Relaxed structures: P-3m1 Co2AlSi2(01-11) on P-4m2 InGaSb2(100) [zincblende (110)]

4 cells of Co2AlSi2(01-11) on 3 of InGaSb2(100), with [2-1-10] along [011]; the film is strained by +0.3% and −3.8% in the plane and +1.9% along its normal. The learned potential PET-MAD placed the film on the substrate, for up to three pairs of terminations. DFT then relaxed up to 6 Å on each side of the interface, with the rest of the substrate held and the rest of the film rigid, and the same atoms of each slab alone.

The interface (20 Al, 40 Co, 15 Ga, 15 In, 30 Sb and 40 Si atoms), relaxed in r2SCAN+rVV10:
160
Lattice="4.4447 6.3882 0 -8.8893 6.3882 0 0 0 48" pbc="T T F"
Sb -2.229 4.46 6.847
Sb 2.215 4.46 6.847
Sb -2.229 10.848 6.847
In -4.452 5.939 7.597
In -0.007 5.939 7.597
In -4.452 12.327 7.597
Ga -2.217 3.246 9.229
Ga 2.228 3.246 9.229
Ga -2.217 9.634 9.229
Sb 0.003 1.752 9.289
Sb -4.441 8.14 9.289
Sb 0.003 8.14 9.289
In 0 0 11.507
Sb -2.222 4.681 11.507
Sb 2.222 4.681 11.507
In -4.445 6.388 11.507
In 0 6.388 11.507
Sb -2.222 11.069 11.507
Sb 0 1.708 13.729
Ga -2.222 3.194 13.729
Ga 2.222 3.194 13.729
Sb -4.445 8.096 13.729
Sb 0 8.096 13.729
Ga -2.222 9.582 13.729
In 0 0 15.951
Sb -2.222 4.681 15.951
Sb 2.222 4.681 15.951
In -4.445 6.388 15.951
In 0 6.388 15.951
Sb -2.222 11.069 15.951
Sb 0 1.708 18.174
Ga -2.222 3.194 18.174
Ga 2.222 3.194 18.174
Sb -4.445 8.096 18.174
Sb 0 8.096 18.174
Ga -2.222 9.582 18.174
In 0 0 20.396
Sb -2.222 4.681 20.396
Sb 2.222 4.681 20.396
In -4.445 6.388 20.396
In 0 6.388 20.396
Sb -2.222 11.069 20.396
Sb -0.016 1.814 22.506
Sb -0.012 8.156 22.551
Ga -2.281 9.508 22.604
Ga -6.642 9.559 22.566
Ga -2.244 3.316 22.706
Sb -4.49 7.989 22.734
Sb 2.188 5.008 24.481
In -8.72 6.346 24.537
In -0.29 6.383 24.671
In -4.468 6.12 24.903
Sb -2.293 10.848 24.957
Sb -2.226 4.436 25.131
Sb 0.735 1.799 26.56
Sb 0.224 8.298 26.778
Ga 2.059 4.178 26.91
Sb -4.294 7.612 27.388
Ga -2.614 9.976 27.52
Ga -1.629 2.255 27.584
Si -0.872 6.826 28.702
Si -6.552 8.555 28.818
Si -4.349 11.732 28.811
Si -3.164 3.857 28.922
Co -0.758 9.275 28.937
Co 0.246 1.225 29.032
Co 2.508 4.419 29.092
Co -3.027 6.063 29.068
Al -5.203 5.217 29.315
Al 0.347 3.636 29.405
Al 2.538 6.723 29.448
Al -2.764 8.291 29.6
Co -2.775 10.642 29.914
Co -1.687 2.66 29.992
Co -5.005 7.465 29.951
Co 0.503 5.857 30.113
Si -7.212 6.624 30.42
Si 0.544 8.19 30.442
Si -1.626 5.065 30.486
Si -4.965 9.82 30.458
Si -0.203 1.602 31.382
Si 2.035 4.794 31.396
Si -3.541 6.392 31.387
Si -1.274 9.641 31.359
Co -5.687 5.556 31.716
Co -0.148 3.941 31.797
Co 2.086 7.169 31.798
Co -3.456 8.757 31.76
Al -2.242 3.066 32.28
Al -0.004 6.247 32.322
Al -5.57 7.856 32.255
Al -3.338 11.05 32.257
Co -2.143 5.38 32.792
Co -7.675 6.961 32.764
Co 0.083 8.576 32.772
Co -5.453 10.16 32.783
Si 1.258 2.928 33.168
Si -4.306 4.538 33.158
Si 3.484 6.127 33.161
Si -2.079 7.732 33.167
Si -0.625 4.307 34.134
Si -6.18 5.904 34.134
Si 1.598 7.501 34.134
Si -3.958 9.098 34.134
Co -2.794 3.471 34.538
Co -0.571 6.665 34.538
Co -6.127 8.262 34.538
Co -3.905 11.456 34.538
Al 0.651 0.985 35.036
Al 2.873 4.179 35.036
Al -2.683 5.777 35.036
Al -0.46 8.971 35.036
Co 0.761 3.293 35.533
Co -4.795 4.89 35.533
Co 2.983 6.487 35.533
Co -2.572 8.084 35.533
Si -1.406 2.452 35.933
Si 0.817 5.646 35.933
Si -4.739 7.243 35.933
Si -2.517 10.438 35.933
Si -3.284 3.831 36.897
Si -1.062 7.025 36.897
Si -6.618 8.622 36.897
Si -4.395 11.816 36.897
Co 0.105 1.385 37.278
Co 2.328 4.579 37.278
Co -3.228 6.176 37.278
Co -1.006 9.37 37.278
Al 0.203 3.699 37.776
Al -5.353 5.296 37.776
Al 2.425 6.893 37.776
Al -3.131 8.49 37.776
Co -1.899 2.801 38.278
Co 0.324 5.995 38.278
Co -5.232 7.593 38.278
Co -3.01 10.787 38.278
Si -1.835 5.143 38.685
Si -7.39 6.74 38.685
Si 0.388 8.337 38.685
Si -5.168 9.934 38.685
Si -0.388 1.74 39.61
Si 1.834 4.934 39.61
Si -3.722 6.531 39.61
Si -1.5 9.726 39.61
Co -0.32 4.083 40.026
Co -5.876 5.68 40.026
Co 1.902 7.277 40.026
Co -3.654 8.874 40.026
Al -2.312 3.116 40.788
Al -0.09 6.31 40.788
Al -5.646 7.907 40.788
Al -3.423 11.101 40.788
Co -2.309 5.502 40.926
Co -7.865 7.099 40.926
Co -0.087 8.696 40.926
Co -5.642 10.293 40.926
Si 1.186 2.98 41.19
Si -4.37 4.577 41.19
Si 3.408 6.174 41.19
Si -2.147 7.771 41.19

The strained slab of P-3m1 Co2AlSi2(01-11) alone (20 Al, 40 Co and 40 Si atoms), relaxed in r2SCAN+rVV10:
100
Lattice="4.4447 6.3882 0 -8.8893 6.3882 0 0 0 25.6" pbc="T T F"
Si -3.257 3.795 6.701
Si -1.035 6.989 6.701
Si -6.59 8.586 6.701
Si -4.368 11.78 6.701
Co 0.227 1.283 6.935
Co 2.449 4.477 6.935
Co -3.107 6.074 6.936
Co -0.885 9.268 6.936
Al 0.221 3.674 6.968
Al -5.335 5.271 6.968
Al 2.443 6.868 6.968
Al -3.113 8.465 6.968
Co -1.721 2.671 7.785
Co 0.502 5.865 7.785
Co -5.054 7.462 7.785
Co -2.832 10.656 7.785
Si -1.663 5.024 8.22
Si -7.219 6.621 8.22
Si 0.559 8.218 8.22
Si -4.996 9.815 8.22
Si -0.217 1.617 9.176
Si 2.005 4.811 9.176
Si -3.551 6.408 9.176
Si -1.328 9.602 9.176
Co -0.142 3.949 9.524
Co -5.698 5.546 9.524
Co 2.08 7.143 9.524
Co -3.476 8.74 9.524
Al -2.249 3.058 10.043
Al -0.026 6.252 10.043
Al -5.582 7.849 10.043
Al -3.36 11.043 10.043
Co -2.14 5.366 10.552
Co -7.696 6.963 10.552
Co 0.082 8.56 10.552
Co -5.473 10.157 10.552
Si 1.246 2.926 10.921
Si -4.31 4.523 10.921
Si 3.468 6.12 10.921
Si -2.087 7.717 10.921
Si -0.632 4.297 11.896
Si -6.188 5.894 11.896
Si 1.59 7.491 11.896
Si -3.965 9.088 11.896
Co -2.801 3.461 12.301
Co -0.579 6.655 12.301
Co -6.135 8.252 12.301
Co -3.912 11.446 12.301
Al 0.643 0.975 12.798
Al 2.866 4.169 12.798
Al -2.69 5.766 12.798
Al -0.468 8.96 12.798
Co 0.753 3.282 13.296
Co -4.802 4.879 13.296
Co 2.976 6.477 13.296
Co -2.58 8.073 13.296
Si -1.413 2.442 13.696
Si 0.809 5.636 13.696
Si -4.747 7.233 13.696
Si -2.525 10.427 13.696
Si -3.292 3.821 14.66
Si -1.069 7.015 14.66
Si -6.625 8.612 14.66
Si -4.403 11.806 14.66
Co 0.098 1.375 15.04
Co 2.32 4.569 15.04
Co -3.236 6.166 15.04
Co -1.013 9.36 15.04
Al 0.195 3.688 15.539
Al -5.36 5.285 15.539
Al 2.418 6.883 15.539
Al -3.138 8.48 15.539
Co -1.906 2.791 16.041
Co 0.316 5.985 16.041
Co -5.24 7.582 16.041
Co -3.017 10.777 16.041
Si -1.842 5.133 16.448
Si -7.398 6.73 16.448
Si 0.38 8.327 16.448
Si -5.176 9.924 16.448
Si -0.396 1.73 17.373
Si 1.826 4.924 17.373
Si -3.729 6.521 17.373
Si -1.507 9.715 17.373
Co -0.328 4.073 17.789
Co -5.884 5.67 17.789
Co 1.895 7.267 17.789
Co -3.661 8.864 17.789
Al -2.32 3.106 18.55
Al -0.097 6.3 18.55
Al -5.653 7.897 18.55
Al -3.431 11.091 18.55
Co -2.316 5.491 18.689
Co -7.872 7.088 18.689
Co -0.094 8.685 18.689
Co -5.65 10.283 18.689
Si 1.179 2.97 18.952
Si -4.377 4.566 18.952
Si 3.401 6.164 18.952
Si -2.155 7.761 18.952

The interface (20 Al, 40 Co, 15 Ga, 15 In, 30 Sb and 40 Si atoms), relaxed in r2SCAN+rVV10:
160
Lattice="4.4447 6.3882 0 -8.8893 6.3882 0 0 0 48" pbc="T T F"
Sb -0.003 1.559 6.67
Sb -4.447 7.947 6.67
Sb -0.003 7.947 6.67
Ga -2.225 2.757 7.531
Ga -6.67 9.146 7.531
Ga -2.225 9.146 7.531
In 0.003 0.08 9.103
In -4.442 6.468 9.103
In 0.003 6.468 9.103
Sb -2.223 4.736 9.263
Sb 2.222 4.736 9.263
Sb -2.223 11.124 9.263
Sb 0 1.708 11.431
Ga -2.222 3.194 11.431
Ga 2.222 3.194 11.431
Sb -4.445 8.096 11.431
Sb 0 8.096 11.431
Ga -2.222 9.582 11.431
In 0 0 13.653
Sb -2.222 4.681 13.653
Sb 2.222 4.681 13.653
In -4.445 6.388 13.653
In 0 6.388 13.653
Sb -2.222 11.069 13.653
Sb 0 1.708 15.875
Ga -2.222 3.194 15.875
Ga 2.222 3.194 15.875
Sb -4.445 8.096 15.875
Sb 0 8.096 15.875
Ga -2.222 9.582 15.875
In 0 0 18.098
Sb -2.222 4.681 18.098
Sb 2.222 4.681 18.098
In -4.445 6.388 18.098
In 0 6.388 18.098
Sb -2.222 11.069 18.098
Sb 0 1.708 20.32
Ga -2.222 3.194 20.32
Ga 2.222 3.194 20.32
Sb -4.445 8.096 20.32
Sb 0 8.096 20.32
Ga -2.222 9.582 20.32
Sb -2.207 4.817 22.417
Sb 2.335 4.672 22.513
In -8.797 6.394 22.538
In 0.111 6.353 22.486
In -4.507 6.406 22.603
Sb -2.23 10.968 22.664
Sb -0.022 1.913 24.582
Sb 0.072 8.227 24.557
Ga -2.257 3.463 24.66
Ga -6.611 9.611 24.738
Ga -2.335 9.328 24.874
Sb -4.551 7.856 25.041
In 0.138 0.494 26.936
Sb 2.62 4.781 26.858
Sb -1.39 4.463 27.006
In 0.704 7.045 26.958
In -4.407 6.212 27.453
Sb -1.755 10.134 27.463
Si -2.669 3.013 28.87
Co -0.354 8.514 29.021
Si -3.917 11.127 29.016
Al 0.558 3.054 29.122
Si -0.551 6.229 29.118
Si -6.2 7.95 29.062
Co -2.615 5.371 29.16
Co -6.013 10.198 29.195
Co -8.213 7.014 29.324
Al -2.54 7.693 29.487
Al 2.947 6.135 29.6
Al -4.617 4.395 29.724
Co -4.619 6.789 30.094
Co -2.347 9.948 30.069
Co -1.293 1.994 30.242
Co 0.919 5.159 30.273
Si -1.262 4.302 30.636
Si -6.771 5.959 30.617
Si 0.997 7.554 30.624
Si -4.574 9.147 30.565
Si 2.451 4.106 31.54
Si -3.092 5.743 31.503
Si -0.907 8.901 31.539
Si 0.224 0.928 31.586
Co 0.299 3.248 31.933
Co -5.264 4.859 31.911
Co -3.041 8.066 31.861
Co 2.502 6.463 31.97
Al -5.138 7.167 32.415
Al -2.926 10.357 32.404
Al -1.811 2.372 32.468
Al 0.407 5.554 32.477
Co -1.726 4.692 32.936
Co -7.246 6.262 32.943
Co 0.496 7.885 32.931
Co -5.026 9.47 32.925
Si -3.886 3.844 33.328
Si -1.669 7.041 33.315
Si -7.203 8.626 33.32
Si -4.983 11.821 33.324
Si -0.204 3.614 34.291
Si -5.76 5.211 34.291
Si 2.019 6.808 34.291
Si -3.537 8.405 34.291
Co -2.373 2.778 34.695
Co -0.15 5.972 34.695
Co -5.706 7.569 34.695
Co -3.484 10.763 34.695
Al -2.262 5.083 35.193
Al -7.818 6.68 35.193
Al -0.04 8.277 35.193
Al -5.595 9.874 35.193
Co 1.182 2.599 35.69
Co -4.374 4.197 35.69
Co 3.404 5.793 35.69
Co -2.152 7.391 35.69
Si -0.985 1.759 36.09
Si 1.237 4.953 36.09
Si -4.319 6.55 36.09
Si -2.096 9.744 36.09
Si -2.863 3.138 37.054
Si -0.641 6.332 37.054
Si -6.197 7.929 37.054
Si -3.975 11.123 37.054
Co -2.808 5.483 37.435
Co -8.363 7.08 37.435
Co -0.585 8.677 37.435
Co -6.141 10.274 37.435
Al 0.624 3.006 37.933
Al -4.932 4.603 37.933
Al 2.846 6.2 37.933
Al -2.71 7.797 37.933
Co -1.478 2.108 38.435
Co 0.744 5.302 38.435
Co -4.811 6.899 38.435
Co -2.589 10.094 38.435
Si -1.414 4.45 38.843
Si -6.97 6.047 38.843
Si 0.809 7.644 38.843
Si -4.747 9.241 38.843
Si 0.032 1.047 39.767
Si 2.255 4.241 39.767
Si -3.301 5.838 39.767
Si -1.079 9.032 39.767
Co 0.1 3.39 40.183
Co -5.455 4.987 40.183
Co 2.323 6.584 40.183
Co -3.233 8.181 40.183
Al -1.891 2.423 40.945
Al 0.331 5.617 40.945
Al -5.225 7.214 40.945
Al -3.003 10.408 40.945
Co -1.888 4.808 41.083
Co -7.444 6.405 41.083
Co 0.334 8.002 41.083
Co -5.221 9.6 41.083
Si -3.949 3.884 41.346
Si -1.727 7.078 41.346
Si -7.282 8.675 41.346
Si -5.06 11.869 41.346
